Relaxed structures: R-3m Cs2O(10-14) on Pm-3m CsPbBr3(100)

2 cells of Cs2O(10-14) on 2 of CsPbBr3(100), with [1-210] along [011]; the film is strained by +3.7% and +0.1% in the plane and −1.8% along its normal. The learned potential PET-MAD placed the film on the substrate, for up to three pairs of terminations. DFT then relaxed up to 6 Å on each side of the interface, with the rest of the substrate held and the rest of the film rigid, and the same atoms of each slab alone.

The interface (24 Br, 36 Cs, 14 O and 8 Pb atoms), relaxed in r2SCAN+rVV10:
82
Lattice="5.8804 5.8804 0 -5.8804 5.8804 0 0 0 56" pbc="T T F"
Br 2.912 2.928 7.553
Br 2.912 8.808 7.553
Cs -0.006 5.877 8.204
Cs 5.874 5.877 8.204
Pb 2.93 2.939 10.449
Pb 2.93 8.819 10.449
Br -0.009 2.929 10.647
Br -2.959 5.877 10.643
Br 2.921 5.877 10.643
Br -0.009 8.809 10.647
Cs 0 0 13.523
Br -2.94 2.94 13.523
Br 2.94 2.94 13.523
Cs 0 5.88 13.523
Pb -2.94 2.94 16.463
Br 0 2.94 16.463
Pb 2.94 2.94 16.463
Br -2.94 5.88 16.463
Br 2.94 5.88 16.463
Br 0 8.821 16.463
Cs 0 0 19.403
Br -2.94 2.94 19.403
Br 2.94 2.94 19.403
Cs 0 5.88 19.403
Pb -2.94 2.94 22.343
Br 0 2.94 22.343
Pb 2.94 2.94 22.343
Br -2.94 5.88 22.343
Br 2.94 5.88 22.343
Br 0 8.821 22.343
Cs 0.075 5.772 25.105
Cs -5.875 5.875 25.053
Br 2.881 3.03 25.203
Br -2.767 2.799 25.422
Pb -2.823 2.877 28.188
Br -3.793 5.707 28.162
Br 0.246 7.73 28.285
Br 0.007 3.87 28.383
Br 4.102 5.931 28.371
Pb -2.876 8.761 28.591
O -2.895 8.78 30.675
Cs -0.012 9.88 31.034
Cs 2.103 5.639 31.219
Cs -2.042 5.947 31.178
Cs 0.237 1.867 31.376
O -4.231 5.487 32.547
O 2.987 5.763 33.847
Cs 2.828 2.932 33.857
Cs -2.814 2.95 34.012
O 0.114 3.06 34.084
Cs 0.123 5.814 34.237
Cs -0.122 0.169 34.537
O -3.019 3.028 36.948
Cs -0.165 3.162 36.944
Cs -2.925 5.827 36.941
O -0.079 5.968 36.948
Cs 2.775 6.102 36.944
Cs 0.015 8.768 36.941
Cs 2.846 2.996 39.773
Cs -3.214 3.271 39.776
Cs 5.787 5.936 39.773
O -3.128 6.077 39.781
Cs -0.274 6.211 39.776
O -0.188 9.017 39.781
O -0.297 0.305 42.613
Cs -0.203 3.105 42.606
O 2.644 3.245 42.613
Cs 2.737 6.045 42.606
Cs -3.323 6.32 42.609
Cs -0.383 9.26 42.609
Cs -3.26 3.261 45.226
Cs -0.32 6.201 45.226
O -0.406 3.341 45.485
Cs 2.426 3.44 45.452
O 2.535 6.282 45.485
Cs 5.366 6.381 45.452
O -0.983 6.811 47.807
O 1.958 9.752 47.807
Cs -0.985 3.915 48.198
Cs 1.956 6.856 48.198
Cs -3.607 6.492 48.427
Cs -0.667 9.432 48.427

The strained slab of R-3m Cs2O(10-14) alone (28 Cs and 14 O atoms), relaxed in r2SCAN+rVV10:
42
Lattice="5.8804 5.8804 0 -5.8804 5.8804 0 0 0 30.72" pbc="T T F"
Cs -2.785 5.696 6.733
Cs 0.156 8.635 6.735
Cs 0.498 2.397 6.968
Cs 3.439 5.338 6.968
O -2.47 8.317 7.293
O 0.472 11.256 7.296
O -0.042 2.945 9.666
Cs 0.062 5.785 9.701
O 2.897 5.885 9.666
Cs 3.002 8.725 9.702
Cs 2.802 3.032 9.93
Cs 5.742 5.973 9.932
Cs -0.239 3.176 12.54
Cs -2.999 5.841 12.537
O -0.153 5.982 12.545
Cs 2.701 6.116 12.54
Cs -0.059 8.781 12.537
O 2.787 8.922 12.545
Cs 2.772 3.01 15.37
Cs 5.713 5.95 15.37
O -3.202 6.091 15.377
Cs -0.348 6.225 15.373
O -0.262 9.031 15.377
Cs 2.592 9.165 15.373
Cs -0.277 3.119 18.202
O 2.57 3.259 18.209
Cs 2.663 6.059 18.202
O 5.51 6.2 18.209
Cs -3.397 6.334 18.205
Cs -0.457 9.274 18.205
Cs -0.394 6.215 20.822
Cs 2.546 9.155 20.822
Cs 2.352 3.454 21.048
Cs 5.292 6.394 21.048
O -0.48 3.355 21.081
O 2.461 6.295 21.081
O -1.056 6.825 23.403
O 1.884 9.765 23.403
Cs -1.059 3.929 23.794
Cs 1.881 6.869 23.794
Cs -3.681 6.506 24.023
Cs -0.741 9.446 24.023

The interface (24 Br, 36 Cs, 14 O and 8 Pb atoms), relaxed in r2SCAN+rVV10:
82
Lattice="5.8804 5.8804 0 -5.8804 5.8804 0 0 0 53.76" pbc="T T F"
Pb 2.93 2.936 6.754
Pb 2.93 8.816 6.754
Br -0.008 2.933 7.121
Br -2.949 5.874 7.121
Br 2.932 5.874 7.121
Br -0.008 8.814 7.121
Br 2.932 2.935 9.584
Cs -0.001 5.877 9.602
Br 2.932 8.816 9.584
Cs -0.001 11.757 9.602
Pb -2.94 2.94 12.58
Br 0 2.94 12.58
Pb 2.94 2.94 12.58
Br -2.94 5.88 12.58
Br 2.94 5.88 12.58
Br 0 8.821 12.58
Cs 0 0 15.52
Br -2.94 2.94 15.52
Br 2.94 2.94 15.52
Cs 0 5.88 15.52
Pb -2.94 2.94 18.46
Br 0 2.94 18.46
Pb 2.94 2.94 18.46
Br -2.94 5.88 18.46
Br 2.94 5.88 18.46
Br 0 8.821 18.46
Cs 0 0 21.401
Br -2.94 2.94 21.401
Br 2.94 2.94 21.401
Cs 0 5.88 21.401
Br 2.951 5.871 24.039
Br 0.001 2.982 24.146
Br 0.01 8.791 24.304
Pb -2.94 8.81 24.392
Pb 2.946 8.8 24.43
Br -2.921 5.861 24.557
Cs 0.235 5.821 26.435
Cs 5.68 5.98 26.931
Br 2.789 3.155 27.268
Br 2.898 8.547 27.413
O 5.817 5.878 29.704
Cs -3.15 6.079 29.693
Cs -0.274 8.969 29.756
Cs 0.146 2.875 29.982
Cs 2.928 5.663 30.021
O -2.728 8.505 30.717
O -0.476 3.238 32.689
Cs -0.342 6.143 32.726
O 2.576 6.279 32.715
Cs 5.388 6.313 32.721
Cs 2.614 9.072 32.706
Cs 2.378 3.411 33.117
Cs -0.626 3.518 35.555
Cs -3.386 6.183 35.552
O -0.54 6.323 35.56
Cs 2.314 6.458 35.555
Cs -0.446 9.123 35.552
O 2.401 9.263 35.56
Cs 2.386 3.351 38.385
Cs 5.326 6.292 38.385
O -3.589 6.432 38.392
Cs -0.735 6.567 38.388
O -0.648 9.372 38.392
Cs 2.205 9.507 38.388
Cs -0.664 3.46 41.217
O 2.183 3.601 41.224
Cs 2.277 6.4 41.217
O 5.123 6.541 41.224
Cs -3.784 6.675 41.22
Cs -0.844 9.616 41.22
Cs -0.781 6.556 43.837
Cs 2.16 9.497 43.837
O -0.867 3.697 44.096
Cs 1.965 3.796 44.063
O 2.074 6.637 44.096
Cs 4.905 6.736 44.063
O -1.443 7.167 46.418
O 1.497 10.107 46.418
Cs -1.445 4.271 46.809
Cs 1.495 7.211 46.809
Cs -4.068 6.847 47.038
Cs -1.127 9.787 47.038
